Relaxed surfaces of Rh3In5TeSi (Fmm2)

Miller indices refer to the conventional cell with roughly a = 13.1 Å, b = 13.0 Å, c = 9.2 Å. A slab's termination, or an adsorbate's site, needn't be the most stable one. Unless it was free, the lattice is the bulk crystal's, which may come from another functional.

A (100) slab (20 In, 12 Rh, 4 Si and 4 Te atoms), relaxed in PBEsol with the first 14 atoms held:
40
Lattice="7.9169 0 0 -2.5542 7.4935 0 0 0 26.5519" pbc="T T F"
In 6.466 0.851 12.026
In -1.281 6.394 12.026
Si 3.44 4.807 12.387
Te 1.665 2.326 12.742
Rh 4.296 2.527 12.807
Rh 1.006 4.881 12.807
In 6.588 3.675 13.745
In 1.353 7.421 13.745
Rh 6.241 1.134 14.683
Te 4.346 6.073 14.748
Rh -0.94 6.273 14.683
Si 0.759 1.061 15.103
In 3.955 2.648 15.465
In 1.23 4.598 15.465
In 6.512 3.87 7.379
In 1.563 7.413 7.379
Te 1.668 2.331 8.051
Rh 4.341 2.588 8.175
Rh 1.049 4.943 8.175
Si 3.42 4.779 8.616
In 6.459 0.968 8.919
In -1.168 6.426 8.919
Rh 0.791 1.105 10.423
In 3.478 1.339 10.437
In 0.145 3.724 10.437
Rh 4.398 6.145 10.399
In 5.273 3.641 10.537
In 1.745 6.165 10.537
Rh 1.75 2.445 17.014
In 6.972 2.412 16.97
In 6.041 5.065 17.04
In 0.033 7.377 16.97
In 2.846 7.352 17.04
Rh 3.377 4.719 17.145
Si 0.875 1.222 18.735
In 4.28 2.443 18.667
In 0.932 4.839 18.667
Rh 6.626 0.789 19.168
Rh -1.391 6.526 19.168
Te 4.098 5.726 19.562

A (100) slab (20 In, 12 Rh, 4 Si and 4 Te atoms), relaxed in PBEsol:
40
Lattice="7.9169 0 0 -2.5542 7.4935 0 0 0 27.4902" pbc="T T F"
In 3.869 0.031 7.456
Te 4.354 5.951 8.073
Rh -0.968 6.478 8.229
Rh 6.297 1.023 8.276
Si 0.707 1.045 8.737
In 1.045 4.586 8.842
In 4.163 2.68 8.878
Rh 1.709 2.393 10.446
Rh 3.435 4.779 10.419
In 6.135 5.098 10.402
In 6.937 2.432 10.504
In 2.861 7.388 10.487
In 0.071 7.392 10.568
In 3.95 2.626 12.039
In 1.223 4.594 12.029
Si 0.735 1.042 12.361
Rh 6.239 1.105 12.797
Te 4.335 6.022 12.789
Rh -0.961 6.258 12.79
In 6.577 3.647 13.737
In 1.341 7.394 13.754
Te 1.654 2.276 14.702
Rh 4.274 2.511 14.7
Rh 1.004 4.851 14.694
Si 3.417 4.789 15.129
In 6.458 0.847 15.461
In -1.285 6.373 15.451
In 5.306 3.645 16.922
In 0.18 3.641 17.004
Rh 4.39 6.139 17.045
In 1.701 6.179 16.986
Rh 0.753 1.033 17.071
In 3.453 1.352 17.088
In 6.28 0.839 18.648
In -1.072 6.427 18.612
Si 3.389 4.792 18.753
Rh 1.062 4.77 19.214
Rh 4.268 2.732 19.261
Te 1.673 2.204 19.417
In 6.551 3.778 20.035

A (111) slab (20 In, 12 Rh, 4 Si and 4 Te atoms), relaxed in PBEsol with the first 14 atoms held:
40
Lattice="7.9169 0 0 -2.6813 7.5677 0 0 0 27.5029" pbc="T T F"
In 1.274 4.894 12.128
In 3.907 2.892 12.169
Si 0.759 1.152 12.481
In 4.293 6.413 12.63
Rh -0.977 6.389 12.673
Rh 6.241 1.479 12.753
In 3.955 0.052 13.681
In 6.466 3.929 13.822
Te 1.665 2.576 14.749
Rh 0.789 5.167 14.817
Rh 4.296 2.421 14.891
In 3.5 5.088 14.956
In 6.588 1.037 15.424
In -1.451 6.654 15.375
In 6.517 3.728 7.428
In 0.935 1.335 8.217
Te 4.147 6.405 8.178
Rh 6.159 1.38 8.486
Rh -1.212 6.079 8.553
In 3.822 2.628 8.929
In 1.163 4.951 9.019
In 2.477 0.093 10.446
Rh 3.556 4.953 10.389
In 5.284 0.008 10.584
Te -0.955 2.71 10.574
Si 5.943 5.34 10.616
Rh 1.626 2.66 10.716
In 5.328 3.926 16.938
Te 1.667 6.644 16.918
Rh 0.996 1.229 16.977
Si 3.338 1.749 17.033
In 0.185 3.857 17.157
Rh 4.315 6.52 17.218
In 6.627 1.35 18.657
Si 3.362 4.879 18.686
In -1.324 6.524 18.687
Rh 4.225 2.639 18.973
Rh 1.164 5.36 19.122
In 1.584 2.635 19.454
In 3.911 0.24 20.052

A (010) slab (20 In, 12 Rh, 4 Si and 4 Te atoms), relaxed in PBEsol:
40
Lattice="8.0287 0 0 -2.7407 7.5464 0 0 0 27.2161" pbc="T T F"
In -1.377 3.812 7.44
In 4.421 6.42 8.134
In 0.892 1.313 8.193
Rh 6.242 1.382 8.549
Rh -0.961 6.179 8.515
In 4.044 2.866 8.779
In 1.394 4.925 8.781
Te 2.905 0.122 10.322
Si 5.776 0.044 10.436
Rh 1.895 2.695 10.385
Rh 3.626 5.15 10.381
Te -0.814 2.788 10.481
Si 6.059 5.406 10.452
In 4.039 2.984 12.066
In 1.472 4.819 12.065
Rh -0.784 6.247 12.391
In 0.914 1.222 12.463
Rh 6.161 1.387 12.454
In 4.498 6.425 12.573
In 4.066 0.088 13.583
In -1.319 3.861 13.633
In 1.854 2.652 14.644
Rh 4.601 2.474 14.825
In 3.558 4.996 14.754
Rh 0.776 5.16 14.762
In -1.346 6.757 15.15
In 6.857 1.046 15.151
Te 1.83 6.561 16.735
Rh 0.982 1.377 16.835
Si 3.415 1.632 16.764
Si 0.391 3.817 16.78
Rh 4.539 6.468 16.831
Te 5.549 3.895 16.894
In 6.779 1.151 18.435
In -1.34 6.639 18.437
Rh 4.423 2.406 18.701
Rh 0.857 5.155 18.667
In 3.536 5.086 19.024
In 1.777 2.647 19.083
In 4.008 0.039 19.776

A (311) slab (30 In, 18 Rh, 6 Si and 6 Te atoms), relaxed in PBEsol with the first 24 atoms held:
60
Lattice="7.9169 0 0 -0.1272 13.0221 0 0 0 25.7477" pbc="T T F"
In 3.784 3.291 10.915
In 5.301 0.023 11.011
In 2.512 0.12 10.954
In 3.828 9.945 11.007
In 1.225 4.956 11.934
In 1.103 8.262 11.992
Te 4.219 6.626 12.119
Rh 6.85 6.421 12.164
Rh 1.577 10.967 12.226
In 6.847 11.009 12.202
Te 6.9 2.379 12.279
Rh 1.614 2.239 12.436
Si 0.759 0.059 13.225
Rh 3.56 4.389 13.353
Rh 3.343 8.837 13.472
Rh 6.241 0.207 13.625
In 6.054 8.699 13.553
Si 5.995 4.664 13.677
In 3.828 11.529 13.714
In 3.907 1.722 13.825
In 7.747 6.674 14.737
In 1.103 9.845 14.699
In 1.274 3.477 14.791
In 2.62 6.577 14.794
In 6.668 3.678 7.27
In 5.113 6.653 7.341
In 1.567 4.667 8.133
In 3.65 1.694 8.222
In 3.714 11.363 8.263
Te 6.929 0.064 8.363
Te 1.552 8.725 8.413
Rh 1.48 12.813 8.518
Rh 4.241 4.466 8.58
Rh 4.127 8.659 8.746
Si 3.235 6.524 9.467
Rh 6.122 10.85 9.59
In 0.826 2.232 9.669
Rh 5.997 2.286 9.668
Rh 0.857 6.661 9.874
In 6.51 8.205 9.908
Si 0.663 10.992 9.875
In 6.549 4.987 9.955
Te 1.584 0.241 15.794
In 6.401 1.762 15.791
Rh 4.254 0.004 15.915
In 4.235 4.342 16.041
Rh 6.915 4.513 16.005
In 6.355 11.507 15.979
Te 4.225 8.955 16.107
Rh 6.833 8.749 16.21
Si 5.91 6.59 16.77
Rh 0.847 10.948 17.073
Si 3.081 11.339 17.056
Rh 0.73 2.37 17.194
Rh 3.573 6.717 17.237
In 1.428 4.993 17.57
In 1.233 8.276 17.596
In 3.428 1.981 17.703
In 6.293 3.118 18.468
In 0.277 0.06 18.563

A (101) slab (30 In, 18 Rh, 6 Si and 6 Te atoms), relaxed in PBEsol with the first 24 atoms held:
60
Lattice="8.0287 0 0 0 12.8761 0 0 0 25.7396" pbc="T T F"
Te 0.229 6.438 10.943
In 1.421 3.219 10.99
Si 3.056 6.438 11.023
In 1.421 9.657 10.99
In 6.756 1.675 11.837
In 6.756 11.201 11.837
Te 1.872 0 12.094
Rh 4.607 0 12.172
In 4.611 4.314 12.167
In 4.611 8.562 12.167
Rh 7.339 4.415 12.367
Rh 7.339 8.461 12.367
Si 6.217 6.438 13.238
Rh 0.847 2.023 13.444
Rh 0.847 10.853 13.444
Rh 3.704 6.438 13.461
In 3.627 2.112 13.571
In 3.627 10.764 13.571
In 1.544 4.763 13.811
In 1.544 8.113 13.811
Te 5.614 0 14.716
Si 0.412 0 14.796
In 6.806 3.219 14.763
In 6.806 9.657 14.763
Te 2.6 0 7.28
In 1.227 4.705 8.157
In 1.227 8.171 8.157
In 7.35 1.993 8.297
Te 4.536 6.438 8.347
In 7.35 10.883 8.297
Rh 7.232 6.438 8.572
Rh 1.946 2.025 8.669
Rh 1.946 10.851 8.669
Si 0.906 0 9.555
In 6.216 4.243 9.715
Rh 3.45 4.442 9.699
Rh 3.45 8.434 9.699
In 6.216 8.634 9.715
Rh 6.512 0 9.79
In 4.298 1.666 9.835
In 4.298 11.21 9.835
In 4.08 4.816 15.631
In 4.08 8.06 15.631
Te 7.269 6.438 15.756
Rh 1.869 6.438 15.868
In 1.901 2.318 16.007
In 1.901 10.558 16.007
Rh 4.667 2.009 16.146
Rh 4.667 10.867 16.146
Si 3.465 0 16.676
Rh 1.037 0 17.008
Rh 6.253 4.388 17.191
Rh 6.253 8.488 17.191
In 7.043 1.722 17.538
In 7.043 11.154 17.538
In 0.97 4.607 17.688
In 0.97 8.269 17.688
Si 5.867 6.438 18.127
In 3.867 3.536 18.433
In 3.867 9.34 18.433

A (131) slab (30 In, 18 Rh, 6 Si and 6 Te atoms), relaxed in PBEsol with the first 24 atoms held:
60
Lattice="8.0287 0 0 -0.0967 13.0224 0 0 0 25.4996" pbc="T T F"
In 6.832 3.245 10.829
Si 0.315 6.497 10.907
Te 5.517 6.566 10.868
In 6.66 9.897 10.901
In 1.372 1.681 11.719
In 1.325 11.397 11.824
Si 3.476 4.572 12.002
Rh 0.75 8.672 11.997
Rh 0.964 4.378 12.112
In 3.53 8.606 12.137
Rh 3.491 0.112 12.212
In 6.174 12.981 12.197
Rh 7.251 2.218 13.341
Te 4.516 2.286 13.302
Rh 4.598 6.328 13.33
In 1.87 6.553 13.319
In 4.514 10.916 13.358
Rh 7.242 10.791 13.545
In 6.832 4.902 13.742
In 6.709 8.117 13.689
Te 0.229 0.007 14.599
In 1.372 3.338 14.632
In 1.447 9.708 14.56
Si 2.959 12.96 14.638
In 3.786 3.015 7.249
Si 5.938 0.024 7.531
In 0.969 1.905 8.008
In 6.942 4.804 8.14
In 6.753 8.286 8.08
Rh 6.163 2.187 8.283
In 3.628 6.509 8.355
Rh 6.426 10.99 8.413
Si 0.652 11.28 8.637
Rh 0.767 6.628 8.665
Te 1.869 8.829 9.528
In 4.001 11.419 9.502
In 1.895 4.339 9.576
Rh 4.563 8.765 9.619
Rh 1.848 12.917 9.691
In 7.323 0.257 9.771
Rh 4.612 4.325 9.822
In 4.072 1.587 9.932
In 4.067 4.913 15.58
Rh 3.472 2.086 15.723
Rh 6.205 6.598 15.807
In 4.069 8.181 15.754
Rh 3.58 10.869 15.834
Si 6.118 10.932 15.754
In 6.276 2.132 15.928
In 0.836 6.417 15.906
Rh 7.174 12.778 16.924
Rh 1.736 8.713 16.994
Rh 1.969 4.231 17.142
Te 7.102 8.71 17.138
In 4.478 12.993 17.117
In 1.247 1.61 17.384
In 7.161 4.537 17.4
In 1.391 11.375 17.368
In 4.341 3.3 18.239
Te 2.518 6.544 18.287

A (011) slab (30 In, 18 Rh, 6 Si and 6 Te atoms), relaxed in PBEsol with the first 20 atoms held:
60
Lattice="7.9169 0 0 0 13.1502 0 0 0 24.7026" pbc="T T F"
In 1.103 5.007 10.917
In 1.103 8.143 10.917
Si 3.313 1.93 11.127
Si 3.313 11.22 11.127
Rh 0.878 2.349 11.2
Rh 3.343 6.575 11.168
Rh 0.878 10.801 11.2
In 6.054 6.575 11.328
In 1.612 0 12.398
Rh 4.258 0 12.447
Te 4.219 4.291 12.392
Te 4.219 8.86 12.392
Rh 6.85 4.226 12.592
Rh 6.85 8.924 12.592
In 6.509 1.568 12.713
In 6.509 11.582 12.713
In 1.225 3.288 13.74
In 7.747 6.575 13.673
In 1.225 9.863 13.74
In 2.62 6.575 13.786
In 5.857 6.575 6.968
In 6.396 1.535 7.244
In 6.396 11.615 7.244
In 3.452 0 7.43
Rh 0.696 0 7.608
Rh 6.041 4.123 7.681
Rh 6.041 9.027 7.681
Si 0.179 4.932 7.975
Si 0.179 8.219 7.975
Te 1.574 2.29 8.602
Te 1.574 10.86 8.602
In 3.727 4.985 8.808
Rh 1.499 6.575 8.796
In 3.727 8.165 8.808
Rh 4.176 2.317 8.906
Rh 4.176 10.833 8.906
In 5.048 0 9.935
In 7.858 0 10.088
In 6.423 3.242 10.096
In 6.423 9.908 10.096
In 3.784 1.567 14.638
In 3.784 11.584 14.638
Si 5.992 4.619 14.895
Si 5.992 8.531 14.895
In 0.759 0 15.038
Rh 5.995 0 14.95
Rh 3.552 4.252 14.977
Rh 3.552 8.898 14.977
Rh 6.869 6.575 16.083
Rh 1.636 2.325 16.2
Rh 1.636 10.826 16.2
Te 6.897 2.275 16.258
In 4.235 6.575 16.282
Te 6.897 10.875 16.258
In 1.152 5.005 16.422
In 1.152 8.146 16.422
In 3.898 3.09 17.47
In 3.898 10.061 17.47
In 2.169 0 17.566
In 5.138 0 17.567

A (110) slab (30 In, 18 Rh, 6 Si and 6 Te atoms), relaxed in PBEsol:
60
Lattice="9.2022 0 0 0 9.2147 0 0 0 29.7179" pbc="T T F"
Rh 9.084 9.078 7.728
In 4.583 0.096 7.786
Te 7.753 1.861 8.631
In 1.879 7.663 8.74
In 1.711 1.587 8.77
Si 8.062 7.953 9.323
Rh 6.269 0.065 10.074
In 2.397 4.741 10.152
In 4.753 2.391 10.318
Rh 0.146 3.287 10.285
In 7.073 4.832 10.332
In 4.802 7.008 10.252
Rh 0.184 6.325 10.374
Rh 3.261 0.048 10.521
Si 1.522 7.965 11.61
In 7.918 1.524 11.71
Rh 4.626 4.675 11.664
Te 1.813 1.779 11.871
In 7.845 7.846 12.005
In 4.957 0.157 12.583
In 0.1 4.731 12.596
Te 3.229 6.379 13.192
Rh 0.452 0.091 13.341
In 6.394 3.231 13.3
In 6.29 6.077 13.402
Si 3.515 3.327 13.477
Rh 1.817 4.672 14.639
In 7.183 0.192 14.798
In 2.601 0.192 14.92
Rh 4.892 1.711 14.859
In 0.291 2.409 14.859
In 0.291 7.032 14.859
Rh 4.892 7.868 14.859
Rh 7.966 4.672 15.079
Si 6.269 3.327 16.241
In 3.494 6.077 16.316
Rh 0.13 0.091 16.377
In 3.39 3.231 16.418
Te 6.554 6.379 16.526
In 4.826 0.157 17.135
In 0.482 4.731 17.122
In 1.938 7.846 17.713
Te 7.971 1.779 17.847
In 1.865 1.524 18.008
Rh 5.157 4.675 18.054
Si 8.261 7.965 18.108
Rh 6.523 0.048 19.197
Rh 0.398 6.325 19.344
In 5.031 2.391 19.4
Rh 0.436 3.287 19.433
In 2.711 4.832 19.386
In 4.981 7.008 19.466
Rh 3.514 0.065 19.644
In 7.386 4.741 19.566
Si 1.722 7.953 20.395
In 8.072 1.587 20.948
In 7.905 7.663 20.978
Te 2.031 1.861 21.087
In 5.201 0.096 21.932
Rh 0.7 9.078 21.99

A (331) slab (40 In, 24 Rh, 8 Si and 8 Te atoms), relaxed in PBEsol with the first 36 atoms held:
80
Lattice="9.2022 0 0 -4.5042 14.5675 0 0 0 26.9975" pbc="T T F"
Rh 4.435 4.899 11.056
Rh 0.263 9.769 11.098
Rh 3.094 0.113 11.265
In -0.052 5.241 11.767
In 0.097 12.466 11.793
Te 3.066 6.977 11.935
In 7.725 1.942 12.038
Rh 4.698 11.789 12.018
Te 1.632 2.162 12.059
In 6.175 6.813 12.084
In -2.212 10.309 12.406
In 2.405 10.372 12.595
Si -3.125 13.756 12.787
In 6.184 4.066 12.99
Rh 4.698 8.91 12.977
In 3.212 13.767 12.959
Si 3.319 4.16 13.134
In 4.75 0.873 13.234
In 0.097 8.094 13.248
Rh 1.604 5.812 13.799
Rh 0.263 1.025 14.008
Rh -0.07 10.723 13.966
Rh -1.41 5.937 14.175
In 0.097 3.723 14.703
In 4.646 11.065 14.677
Te -1.439 12.801 14.845
Rh 4.698 3.046 14.928
In 3.221 7.766 14.948
Te 6.33 7.986 14.969
In 1.671 12.637 14.994
In 6.991 1.566 15.315
In 2.405 1.629 15.505
Si 6.077 5.013 15.696
Rh 4.698 0.167 15.886
In 3.212 5.024 15.869
In 1.68 9.89 15.899
In 1.561 7.049 7.218
In 4.661 11.048 7.648
Si -1.661 6.988 7.819
Rh 6.065 8.698 8.125
Rh 3.115 8.778 8.462
Rh 4.302 13.585 8.507
In -1.383 10.638 8.686
In 4.589 6.59 8.872
In -0.119 13.701 8.855
Te 7.56 1.266 8.989
In 1.502 1.069 9.095
Rh -0.004 6.04 9.146
Te 1.621 10.802 9.07
In 2.225 4.479 9.538
In 6.886 4.579 9.653
Si 1.375 7.962 9.917
Rh -0.02 3.128 10.101
In -2.928 12.758 10.055
In -1.49 8.072 10.216
Si 3.242 12.829 10.344
In 4.604 2.303 10.44
In 4.744 9.6 10.372
Rh 1.591 14.55 10.859
Si -1.171 9.965 16.03
In 0.283 6.688 16.053
In 4.811 13.936 16.25
Rh -0.003 2.061 16.711
Rh -2.892 11.562 16.675
Rh 4.916 6.878 16.868
Rh 3.287 11.754 17.141
In 4.732 9.488 17.596
In 4.6 2.491 17.677
Te 7.733 3.938 17.802
Rh 0.184 8.83 17.805
In -1.396 13.625 17.88
Te 1.773 13.858 17.91
In 1.637 3.667 18.107
In 2.517 7.243 18.229
In -2.074 7.337 18.28
Si 1.514 10.732 18.385
Rh 0.168 5.913 18.477
In -1.506 10.631 18.843
In 4.999 12.476 19.252
Rh 0.427 12.323 19.464
